Relaxed surfaces of BeHgTe2 (I-42d)

Miller indices refer to the conventional cell with roughly a = 6.1 Å, c = 11.8 Å. A slab's termination, or an adsorbate's site, needn't be the most stable one. Unless it was free, the lattice is the bulk crystal's, which may come from another functional.

A (110) slab (6 Be, 6 Hg and 12 Te atoms), relaxed in r2SCAN+rVV10:
24
Lattice="7.3219 0 0 -2.1957 6.9849 0 0 0 25.5412" pbc="T T F"
Te -1.104 5.898 6.917
Te 3.817 2.918 7.375
Hg 3.351 0.227 7.832
Be 6.006 3.749 7.892
Te 0.273 2.715 9.313
Be 2.625 3.448 9.446
Hg -2.092 6.858 9.374
Te 2.621 5.872 9.809
Te 3.679 2.375 11.421
Be 1.541 6.922 11.742
Hg -1.04 3.424 11.751
Te -0.816 6.238 11.845
Te 2.845 6.238 13.696
Hg 2.621 3.424 13.791
Be -2.12 6.922 13.8
Te 0.018 2.375 14.12
Te -1.04 5.872 15.732
Be -1.036 3.448 16.096
Te 3.934 2.715 16.228
Hg 1.569 6.858 16.167
Be 2.345 3.749 17.649
Hg 7.012 0.227 17.71
Te 0.156 2.918 18.166
Te 2.557 5.898 18.624

A (102) slab (10 Be, 10 Hg and 20 Te atoms), relaxed in r2SCAN+rVV10:
40
Lattice="6.1265 0 0 0 17.0149 0 0 0 23.2042" pbc="T T F"
Te 1.601 4.666 6.941
Te 1.837 8.582 7.141
Te 1.175 0.058 7.19
Te 1.418 12.494 7.414
Hg 2.699 2.291 7.801
Be 2.746 6.525 7.874
Hg 2.717 14.896 7.88
Be 2.754 10.611 7.958
Te 4.665 10.818 9.332
Hg 0.203 4.282 9.363
Hg 0.178 8.512 9.416
Be 0.076 12.727 9.433
Te 5.018 14.876 9.429
Be 0.121 17.01 9.377
Te 4.741 1.936 9.638
Te 4.414 6.391 9.552
Te 1.611 0.173 11.357
Be 3.199 2.06 11.542
Hg 3.13 14.813 11.525
Te 1.953 4.175 11.602
Te 1.267 12.682 11.602
Be 3.199 6.289 11.662
Hg 3.13 10.552 11.679
Te 1.611 8.177 11.847
Te 4.741 6.413 13.566
Te 4.414 1.958 13.653
Hg 0.203 4.067 13.841
Be 0.121 8.354 13.827
Te 5.018 10.488 13.775
Be 0.076 12.637 13.772
Hg 0.178 16.852 13.788
Te 4.665 14.546 13.873
Be 2.754 14.753 15.246
Be 2.746 1.824 15.33
Hg 2.717 10.468 15.324
Hg 2.699 6.058 15.403
Te 1.418 12.87 15.79
Te 1.175 8.292 16.014
Te 1.837 16.782 16.064
Te 1.601 3.683 16.263

A (114) slab (10 Be, 10 Hg and 20 Te atoms), relaxed in r2SCAN+rVV10 with the first 12 atoms held:
40
Lattice="8.6641 0 0 4.3321 10.4838 0 0 0 26.7096" pbc="T T F"
Te 6.273 2.422 12.008
Be 6.498 10.099 12.135
Hg 10.83 10.099 12.135
Te 2.392 2.05 12.262
Te 8.89 5.874 13.228
Be 4.332 3.067 13.355
Hg 8.664 3.067 13.355
Te 4.107 5.502 13.482
Te 6.273 9.326 14.447
Hg 6.498 6.519 14.574
Be 10.83 6.519 14.574
Te 11.056 8.953 14.701
Te 6.088 9.687 6.935
Hg 6.405 7.363 8.146
Te 4.534 2.676 8.178
Te 8.423 2.279 8.354
Be 0.426 0.088 8.718
Hg 3.841 0.149 8.778
Te 10.495 6.06 9.349
Be 6.472 2.982 9.608
Hg 2.117 3.262 9.651
Te 6.641 5.486 10.001
Te 4.553 9.428 10.799
Hg 4.035 6.562 10.891
Be 8.707 6.557 10.883
Te 8.44 9.042 11.033
Te 4.375 2.336 15.689
Be 4.322 9.971 15.825
Te 8.436 1.957 15.91
Hg 8.69 10.001 15.908
Be 6.455 3.126 16.396
Te 10.543 5.568 16.835
Te 6.555 5.357 17.266
Hg 1.865 2.742 17.629
Be 8.538 6.641 17.568
Hg 4.14 6.934 17.648
Te 4.477 9.531 18.231
Te 8.722 8.781 18.461
Be 6.751 10.048 18.797
Te 2.819 1.627 19.822

A (103) slab (16 Be, 16 Hg and 32 Te atoms), relaxed in r2SCAN+rVV10 with the first 22 atoms held:
64
Lattice="11.3436 0 0 3.3088 11.7977 0 0 0 27.5041" pbc="T T F"
Be 8.506 0.796 11.683
Be 10.161 6.695 11.683
Te 10.842 1.4 12.097
Te 12.497 7.299 12.097
Be 2.835 5.568 12.51
Be 4.489 11.467 12.51
Te 3.344 0.653 13.097
Te 4.998 6.552 13.097
Hg 6.852 4.441 13.338
Hg 8.506 10.34 13.338
Te 9.36 5.66 13.752
Te 11.015 11.558 13.752
Hg 10.869 3.314 14.166
Hg 12.524 9.213 14.166
Te 2.206 4.153 14.407
Te 3.861 10.052 14.407
Be 3.543 2.188 14.994
Be 5.198 8.087 14.994
Te 5.879 2.792 15.408
Te 7.534 8.691 15.408
Be 7.561 1.061 15.821
Be 9.215 6.96 15.821
Te 7.533 2.886 6.987
Te 1.092 1.44 7.64
Hg 9.737 1.595 7.593
Te 2.581 7.411 7.629
Hg 11.669 6.296 8.409
Te 6.182 6.076 8.468
Te 4.528 0.082 8.573
Be 3.885 5.814 8.841
Be 5.516 11.579 8.927
Be 7.509 4.1 8.991
Be 9.352 10.485 9.736
Te 11.622 11.206 9.652
Te 9.826 5.045 9.842
Hg 11.866 2.95 9.983
Hg 13.328 9.05 10.008
Te 3.025 4.261 10.456
Te 4.605 10.091 10.508
Hg 6.1 7.649 10.741
Hg 4.553 1.824 10.79
Te 7.171 2.803 11.099
Te 8.773 8.629 11.093
Te 9.738 2.084 16.406
Te 11.408 7.897 16.415
Hg 3.442 11.69 16.699
Hg 1.825 5.662 16.765
Te 2.718 1.104 17.025
Te 4.363 7.023 17.011
Hg 5.864 4.627 17.539
Hg 7.692 10.63 17.488
Te 8.671 5.39 17.686
Be 11.871 9.788 17.774
Te 10.287 11.566 17.848
Be 10.172 3.325 18.524
Be 2.793 2.84 18.643
Be 4.363 8.802 18.586
Te 13.876 10.232 18.946
Te 12.333 4.308 19.017
Hg 7.662 7.41 19.078
Te 6.276 9.522 19.839
Hg 7.008 2.307 19.901
Te 4.647 3.624 19.895
Te 9.557 2.301 20.534
